Relaxed structures: Al0.875Ga0.125As0.625Sb0.375/Al0.875Ga0.125Sb on In0.6875Ga0.3125As(001)

Each layer is strained to the substrate's lattice, and an alloy is one quasirandom cell.

Bulk Al0.875Ga0.125As0.625Sb0.375, strained in its (001) plane (14 Al, 10 As, 2 Ga and 6 Sb atoms), relaxed in r2SCAN+rVV10:
32
Lattice="8.4146 0 0 0 8.4146 0 0 0 11.4876" pbc="T T T"
Al 4.203 4.078 0.595
Al 0.006 4.211 0.718
Al 4.209 0.111 0.783
Al 0 0.013 0.897
As 2.143 0.044 2.215
As 6.275 0.04 2.218
Sb 2.147 4.179 2.224
Sb 6.27 4.183 2.214
Al 2.227 6.424 3.626
Ga 6.199 6.41 3.629
Al 2.113 2.004 3.735
Ga 6.303 2.019 3.722
As -0.001 2.066 5.083
As 4.209 2.072 5.091
As 4.208 6.346 5.098
Sb 8.41 6.336 5.077
Al 4.209 4.198 6.418
Al 4.212 0.01 6.459
Al 8.409 4.088 6.511
Al 8.407 0.108 6.558
As 2.136 0.033 7.83
As 6.276 0.034 7.838
As 2.134 4.169 7.831
As 6.277 4.168 7.835
Al 2.111 6.324 9.132
Al 6.303 6.322 9.133
Al 2.212 2.083 9.239
Al 6.199 2.085 9.242
As 4.206 2.049 10.703
Sb 8.412 2.064 10.712
Sb 4.208 6.344 10.722
Sb -0.001 6.362 10.713

Bulk Al0.875Ga0.125Sb, strained in its (001) plane (Al0.875Ga0.125Sb), relaxed in r2SCAN+rVV10:
{"group": "C2", "cell": {"a": 11.9, "b": 11.9, "c": 12.711, "beta": 90.0}, "sites": [["Al", "4c", 0.1247, 0.6251, 0.8747], ["Al", "4c", 0.1249, 0.3753, 0.6244], ["Al", "4c", 0.1249, 0.8747, 0.1254], ["Al", "4c", 0.125, 0.3753, 0.1253], ["Al", "4c", 0.1251, 0.8747, 0.625], ["Al", "4c", 0.1253, 0.125, 0.3754], ["Al", "4c", 0.1253, 0.1249, 0.8746], ["Ga", "4c", 0.1246, 0.625, 0.3754], ["Sb", "2a", 0, 0.2502, 0], ["Sb", "2a", 0, 0.75, 0], ["Sb", "2b", 0, 0.25, 0.5], ["Sb", "2b", 0, 0.7493, 0.5], ["Sb", "4c", 0.0001, 0.9999, 0.2503], ["Sb", "4c", 0.0004, 0.5004, 0.2508], ["Sb", "4c", 0.2496, 0.7497, 0.2511], ["Sb", "4c", 0.2496, 0.5004, 0.4992], ["Sb", "4c", 0.2499, 0.4999, 0.9997], ["Sb", "4c", 0.25, 0.25, 0.25]]}

A superlattice of the two layers (41 Al, 15 As, 7 Ga and 33 Sb atoms), relaxed in r2SCAN:
96
Lattice="8.4146 0 0 0 8.4146 0 0 0 36.2979" pbc="T T T"
Al 4.202 4.178 0.641
Al 0.006 4.213 0.682
Al 0 0.004 0.885
Al 4.209 0.029 0.858
As 2.122 0.025 2.245
As 6.295 0.021 2.247
Sb 2.123 4.191 2.234
Sb 6.293 4.197 2.223
Al 2.111 2.006 3.74
Ga 6.305 2.023 3.728
Al 2.206 6.417 3.664
Ga 6.225 6.404 3.672
As 0.001 2.067 5.1
As 4.208 2.074 5.098
Sb 0 6.332 5.136
As 4.209 6.342 5.111
Al 4.21 4.195 6.437
Al 4.213 0.011 6.473
Al 8.411 4.078 6.544
Al 8.409 0.115 6.587
As 2.14 0.037 7.852
As 6.274 0.037 7.86
As 2.138 4.166 7.855
As 6.275 4.165 7.858
Al 2.113 6.324 9.153
Al 6.303 6.322 9.154
Al 2.214 2.084 9.262
Al 6.199 2.086 9.266
As 4.206 2.049 10.723
Sb 8.413 2.069 10.736
Sb 4.209 6.34 10.744
Sb 0.001 6.361 10.734
Al 4.203 4.072 12.106
Al 0.008 4.213 12.235
Al 4.21 0.112 12.285
Al 0.001 0.014 12.403
As 2.148 0.047 13.718
As 6.272 0.043 13.718
Sb 2.152 4.178 13.74
Sb 6.267 4.183 13.727
Al 2.233 6.431 15.13
Ga 6.19 6.418 15.132
Al 2.116 2 15.246
Ga 6.299 2.016 15.233
As 0 2.051 16.594
As 4.209 2.065 16.616
Sb 8.41 6.349 16.564
As 4.207 6.355 16.612
Al 4.213 0.007 18.009
Al 8.41 4.097 17.983
Ga 4.209 4.202 17.954
Al 8.408 0.095 18.085
Sb 2.125 0.017 19.621
Sb 6.289 0.016 19.629
Sb 2.114 4.189 19.558
Sb 6.298 4.19 19.561
Al 2.129 2.117 21.199
Al 6.283 2.118 21.199
Al 2.103 6.297 21.159
Al 6.31 6.295 21.163
Sb 4.208 2.11 22.812
Sb 8.411 2.112 22.763
Sb 0 6.303 22.756
Sb 4.205 6.302 22.757
Al 4.208 4.222 24.375
Al 8.411 4.211 24.359
Al 4.208 8.398 24.366
Al 8.411 8.411 24.353
Sb 2.099 4.208 25.946
Sb 6.313 4.214 25.956
Sb 2.101 8.412 25.952
Sb 6.311 8.407 25.962
Al 2.105 2.11 27.539
Al 6.308 2.11 27.543
Al 2.104 6.303 27.536
Ga 6.308 6.304 27.541
Sb 0 2.115 29.126
Sb 4.206 2.122 29.136
Sb 4.212 6.299 29.125
Sb 8.409 6.299 29.11
Al 4.211 0.001 30.695
Ga 4.211 4.215 30.734
Al 8.412 4.214 30.726
Al 8.411 8.407 30.681
Sb 2.106 4.216 32.321
Sb 6.31 4.214 32.326
Sb 2.098 8.406 32.264
Sb 6.317 8.41 32.27
Al 2.091 2.074 33.872
Al 6.323 2.075 33.877
Al 2.109 6.343 33.898
Al 6.308 6.342 33.898
Sb 4.207 2.04 35.436
Sb 0 2.053 35.487
Sb 0 6.371 35.489
Sb 4.209 6.369 35.494
